Relaxed surfaces of TmPt9Sn2 (P-3m1)

Miller indices refer to the conventional cell with roughly a = 5.7 Å, c = 7.0 Å. A slab's termination, or an adsorbate's site, needn't be the most stable one. Unless it was free, the lattice is the bulk crystal's, which may come from another functional.

A (0001) slab (18 Pt, 4 Sn and 2 Tm atoms), relaxed in r2SCAN:
24
Lattice="5.699 0 0 -2.8495 4.9355 0 0 0 26.9808" pbc="T T F"
Sn 2.85 1.645 7.577
Pt 0 1.646 7.712
Pt -1.424 4.112 7.712
Pt 1.424 4.112 7.712
Tm 0 0 9.975
Pt 2.85 0.011 10.011
Pt 1.434 2.462 10.011
Pt 4.265 2.462 10.011
Pt 1.431 0.826 12.346
Pt 4.268 0.826 12.346
Sn 0 3.29 12.254
Pt 2.85 3.283 12.346
Pt 0 1.652 14.634
Pt -1.419 4.109 14.634
Pt 1.419 4.109 14.634
Sn 2.85 1.645 14.727
Tm 0 0 17.006
Pt -1.416 2.473 16.969
Pt 1.416 2.473 16.969
Pt 0 4.925 16.969
Pt 1.426 0.823 19.268
Pt 4.273 0.823 19.268
Pt 2.85 3.289 19.268
Sn 0 3.29 19.403

A (0001) slab with H added as an adsorbate (1 H, 18 Pt, 4 Sn and 2 Tm atoms), relaxed in r2SCAN with the first 16 atoms held:
25
Lattice="5.699 0 0 -2.8495 4.9355 0 0 0 26.9808" pbc="T T F"
Sn 2.85 1.645 6.327
Pt 0 1.646 6.462
Pt -1.424 4.112 6.462
Pt 1.424 4.112 6.462
Tm 0 0 8.725
Pt 2.85 0.011 8.761
Pt 1.434 2.462 8.761
Pt 4.265 2.462 8.761
Sn 0 3.29 11.004
Pt 1.431 0.826 11.096
Pt 4.268 0.826 11.096
Pt 2.85 3.283 11.096
Pt 0 1.652 13.384
Pt -1.419 4.109 13.384
Pt 1.419 4.109 13.384
Sn 2.85 1.645 13.477
Pt -1.424 2.471 15.721
Pt 1.422 2.47 15.721
Pt -0.002 4.934 15.72
Tm 5.696 0.002 15.771
Pt 1.42 0.823 18.083
Pt 4.268 0.825 18.082
Sn -0.001 3.291 18.081
Pt 2.848 3.294 18.083
H 5.69 0.005 18.996

A (0001) slab with S added as an adsorbate (18 Pt, 1 S, 4 Sn and 2 Tm atoms), relaxed in r2SCAN with the first 16 atoms held:
25
Lattice="5.699 0 0 -2.8495 4.9355 0 0 0 26.9808" pbc="T T F"
Sn 2.85 1.645 6.327
Pt 0 1.646 6.462
Pt -1.424 4.112 6.462
Pt 1.424 4.112 6.462
Tm 0 0 8.725
Pt 2.85 0.011 8.761
Pt 1.434 2.462 8.761
Pt 4.265 2.462 8.761
Sn 0 3.29 11.004
Pt 1.431 0.826 11.096
Pt 4.268 0.826 11.096
Pt 2.85 3.283 11.096
Pt 0 1.652 13.384
Pt -1.419 4.109 13.384
Pt 1.419 4.109 13.384
Sn 2.85 1.645 13.477
Pt 2.844 0.008 15.729
Pt 1.434 2.469 15.729
Pt 4.27 2.459 15.729
Tm 0 0 15.767
Sn 0 3.29 17.987
Pt 4.188 0.725 18.139
Pt 1.383 0.946 18.139
Pt 2.977 3.265 18.139
S 0 0 19.781

A (0001) slab with S added as an adsorbate (18 Pt, 1 S, 4 Sn and 2 Tm atoms), relaxed in r2SCAN with the first 16 atoms held:
25
Lattice="5.699 0 0 -2.8495 4.9355 0 0 0 26.9808" pbc="T T F"
Sn 2.85 1.645 6.327
Pt 0 1.646 6.462
Pt -1.424 4.112 6.462
Pt 1.424 4.112 6.462
Tm 0 0 8.725
Pt 2.85 0.011 8.761
Pt 1.434 2.462 8.761
Pt 4.265 2.462 8.761
Sn 0 3.29 11.004
Pt 1.431 0.826 11.096
Pt 4.268 0.826 11.096
Pt 2.85 3.283 11.096
Pt 0 1.652 13.384
Pt -1.419 4.109 13.384
Pt 1.419 4.109 13.384
Sn 2.85 1.645 13.477
Tm 5.67 0.017 15.743
Pt -1.42 2.503 15.727
Pt 1.413 2.475 15.743
Pt -0.028 4.914 15.727
Pt 4.198 0.866 17.982
Pt 1.36 0.928 18.066
Pt 2.726 3.294 18.066
Sn 0.007 3.286 18.218
S -1.733 4.291 19.793

A (0001) slab (18 Pt, 4 Sn and 2 Tm atoms), relaxed in HSE06+D4 with the first 16 atoms held:
24
Lattice="5.699 0 0 -2.8495 4.9355 0 0 0 26.9808" pbc="T T F"
Sn 2.85 1.645 6.327
Pt 0 1.646 6.462
Pt -1.424 4.112 6.462
Pt 1.424 4.112 6.462
Tm 0 0 8.725
Pt 2.85 0.011 8.761
Pt 1.434 2.462 8.761
Pt 4.265 2.462 8.761
Sn 0 3.29 11.004
Pt 1.431 0.826 11.096
Pt 4.268 0.826 11.096
Pt 2.85 3.283 11.096
Pt 0 1.652 13.384
Pt -1.419 4.109 13.384
Pt 1.419 4.109 13.384
Sn 2.85 1.645 13.477
Tm 0 0 15.71
Pt -1.421 2.47 15.675
Pt 1.421 2.47 15.675
Pt 0 4.931 15.675
Pt 1.429 0.825 17.951
Pt 4.27 0.825 17.951
Sn 0 3.29 18.003
Pt 2.85 3.285 17.951

A (0001) slab with H added as an adsorbate (1 H, 18 Pt, 4 Sn and 2 Tm atoms), relaxed in HSE06+D4 with the first 16 atoms held:
25
Lattice="5.699 0 0 -2.8495 4.9355 0 0 0 26.9808" pbc="T T F"
Sn 2.85 1.645 6.327
Pt 0 1.646 6.462
Pt -1.424 4.112 6.462
Pt 1.424 4.112 6.462
Tm 0 0 8.725
Pt 2.85 0.011 8.761
Pt 1.434 2.462 8.761
Pt 4.265 2.462 8.761
Sn 0 3.29 11.004
Pt 1.431 0.826 11.096
Pt 4.268 0.826 11.096
Pt 2.85 3.283 11.096
Pt 0 1.652 13.384
Pt -1.419 4.109 13.384
Pt 1.419 4.109 13.384
Sn 2.85 1.645 13.477
Tm 0 0 15.719
Pt 2.849 0.003 15.674
Pt 1.427 2.467 15.674
Pt 4.272 2.467 15.674
Pt 1.418 0.82 18.006
Pt 4.28 0.819 18.006
Sn 0 3.291 17.959
Pt 2.85 3.298 18.006
H -0.001 0.001 18.909

A (0001) slab with S added as an adsorbate (18 Pt, 1 S, 4 Sn and 2 Tm atoms), relaxed in HSE06+D4 with the first 16 atoms held:
25
Lattice="5.699 0 0 -2.8495 4.9355 0 0 0 26.9808" pbc="T T F"
Sn 2.85 1.645 6.327
Pt 0 1.646 6.462
Pt -1.424 4.112 6.462
Pt 1.424 4.112 6.462
Tm 0 0 8.725
Pt 2.85 0.011 8.761
Pt 1.434 2.462 8.761
Pt 4.265 2.462 8.761
Sn 0 3.29 11.004
Pt 1.431 0.826 11.096
Pt 4.268 0.826 11.096
Pt 2.85 3.283 11.096
Pt 0 1.652 13.384
Pt -1.419 4.109 13.384
Pt 1.419 4.109 13.384
Sn 2.85 1.645 13.477
Tm 0 0 15.696
Pt 2.846 0.01 15.688
Pt 1.435 2.466 15.688
Pt 4.268 2.46 15.688
Sn 0 3.29 17.893
Pt 4.243 0.791 18.048
Pt 1.413 0.865 18.048
Pt 2.892 3.279 18.048
S 0 0 19.681
